Relaxed structures: F-43m ZnS(110) on C2/c Y2MoO6(100)

3 cells of ZnS(110) on 1 of Y2MoO6(100), with [001] along [001]; the film is strained by −0.7% and −3.6% in the plane and +1.4% along its normal. The learned potential PET-MAD placed the film on the substrate, for up to three pairs of terminations. DFT then relaxed up to 6 Å on each side of the interface, with the rest of the substrate held and the rest of the film rigid, and the same atoms of each slab alone.

The strained slab of F-43m ZnS(110) alone (30 S and 30 Zn atoms), relaxed in r2SCAN+rVV10:
60
Lattice="5.3349 0 0 0 10.9804 0 0 0 30.72" pbc="T T F"
S 1.998 0.153 6.544
S 1.997 3.813 6.544
S 1.998 7.473 6.544
Zn 3.107 1.984 7.143
Zn 3.108 5.643 7.142
Zn 3.108 9.304 7.142
Zn 0.837 0.152 8.53
Zn 0.837 3.812 8.53
Zn 0.838 7.473 8.531
S 4.776 1.982 8.659
S 4.777 5.642 8.659
S 4.776 9.302 8.659
S 2.084 0.151 10.526
S 2.084 3.812 10.526
S 2.085 7.471 10.527
Zn 3.476 1.981 10.58
Zn 3.477 5.641 10.579
Zn 3.477 9.301 10.58
Zn 0.825 0.149 12.475
S 4.777 1.979 12.474
Zn 0.825 3.809 12.475
S 4.777 5.639 12.474
Zn 0.825 7.469 12.475
S 4.777 9.299 12.474
S 2.109 0.149 14.4
Zn 3.493 1.979 14.4
S 2.109 3.809 14.4
Zn 3.493 5.639 14.4
S 2.109 7.469 14.4
Zn 3.493 9.299 14.4
Zn 0.825 0.149 16.326
S 4.777 1.979 16.326
Zn 0.825 3.809 16.326
S 4.777 5.639 16.326
Zn 0.825 7.469 16.326
S 4.777 9.299 16.326
S 2.109 0.149 18.252
Zn 3.493 1.979 18.252
S 2.109 3.809 18.252
Zn 3.493 5.639 18.252
S 2.109 7.469 18.252
Zn 3.493 9.299 18.252
Zn 0.812 0.155 20.144
Zn 0.812 3.815 20.144
Zn 0.812 7.475 20.144
S 4.756 1.985 20.2
S 4.756 5.645 20.2
S 4.756 9.305 20.2
S 2.116 0.159 22.064
S 2.116 3.819 22.064
S 2.116 7.479 22.064
Zn 3.509 1.989 22.195
Zn 3.509 5.649 22.195
Zn 3.509 9.309 22.195
Zn 0.447 0.16 23.577
Zn 0.447 3.821 23.577
Zn 0.447 7.481 23.577
S 4.673 1.99 24.176
S 4.673 5.65 24.176
S 4.673 9.31 24.176
